Relaxed crystal structures

BaTe (F-43m), relaxed in r2SCAN+rVV10:
{"group": "F-43m", "cell": {"a": 7.776}, "sites": [["Ba", "4a", 0, 0, 0], ["Te", "4c", 0.25, 0.25, 0.25]]}

Cs2RbTe2 (C2/m), relaxed in r2SCAN+rVV10:
{"group": "C2/m", "cell": {"a": 8.009, "b": 9.166, "c": 13.762, "beta": 89.28}, "sites": [["Cs", "8j", 0.0325, 0.2732, 0.3199], ["Rb", "4g", 0, 0.247, 0], ["Te", "4i", 0.2505, 0, 0.1505], ["Te", "4i", 0.8274, 0, 0.4875]]}

Fr2CsTe2 (R-3m), relaxed in r2SCAN+rVV10:
{"group": "R-3m", "cell": {"a": 6.492, "c": 42.48}, "sites": [["Fr", "6c", 0, 0, 0.0833], ["Fr", "6c", 0, 0, 0.1894], ["Cs", "6c", 0, 0, 0.3668], ["Te", "6c", 0, 0, 0.2778], ["Te", "6c", 0, 0, 0.4671]]}

Cs2RbTe2 (R-3m), relaxed in r2SCAN+rVV10:
{"group": "R-3m", "cell": {"a": 6.316, "c": 41.837}, "sites": [["Cs", "6c", 0, 0, 0.0822], ["Cs", "6c", 0, 0, 0.1897], ["Rb", "6c", 0, 0, 0.3653], ["Te", "6c", 0, 0, 0.2792], ["Te", "6c", 0, 0, 0.4665]]}

Fr2CsTe2 (R-3m), relaxed in r2SCAN:
{"group": "R-3m", "cell": {"a": 6.562, "c": 44.109}, "sites": [["Fr", "6c", 0, 0, 0.0831], ["Fr", "6c", 0, 0, 0.1917], ["Cs", "6c", 0, 0, 0.3652], ["Te", "6c", 0, 0, 0.2783], ["Te", "6c", 0, 0, 0.4682]]}

Fr2CsTe2 (Pnma), relaxed in r2SCAN+rVV10:
{"group": "Pnma", "cell": {"a": 28.465, "b": 6.362, "c": 11.016}, "sites": [["Fr", "4c", 0.0015, 0.25, 0.7554], ["Fr", "4c", 0.1504, 0.25, 0.7512], ["Fr", "4c", 0.355, 0.25, 0.748], ["Fr", "4c", 0.26, 0.25, 0.0824], ["Cs", "4c", 0.0645, 0.25, 0.4174], ["Cs", "4c", 0.4311, 0.25, 0.4168], ["Te", "4c", 0.0693, 0.25, 0.0835], ["Te", "4c", 0.4249, 0.25, 0.0841], ["Te", "4c", 0.1998, 0.25, 0.4045], ["Te", "4c", 0.2967, 0.25, 0.4264]]}

Fr2CsTe2 (R-3m), relaxed in r2SCAN+rVV10:
{"group": "R-3m", "cell": {"a": 6.439, "c": 43.376}, "sites": [["Fr", "6c", 0, 0, 0.0852], ["Cs", "6c", 0, 0, 0.1899], ["Fr", "6c", 0, 0, 0.3651], ["Te", "6c", 0, 0, 0.2759], ["Te", "6c", 0, 0, 0.4677]]}
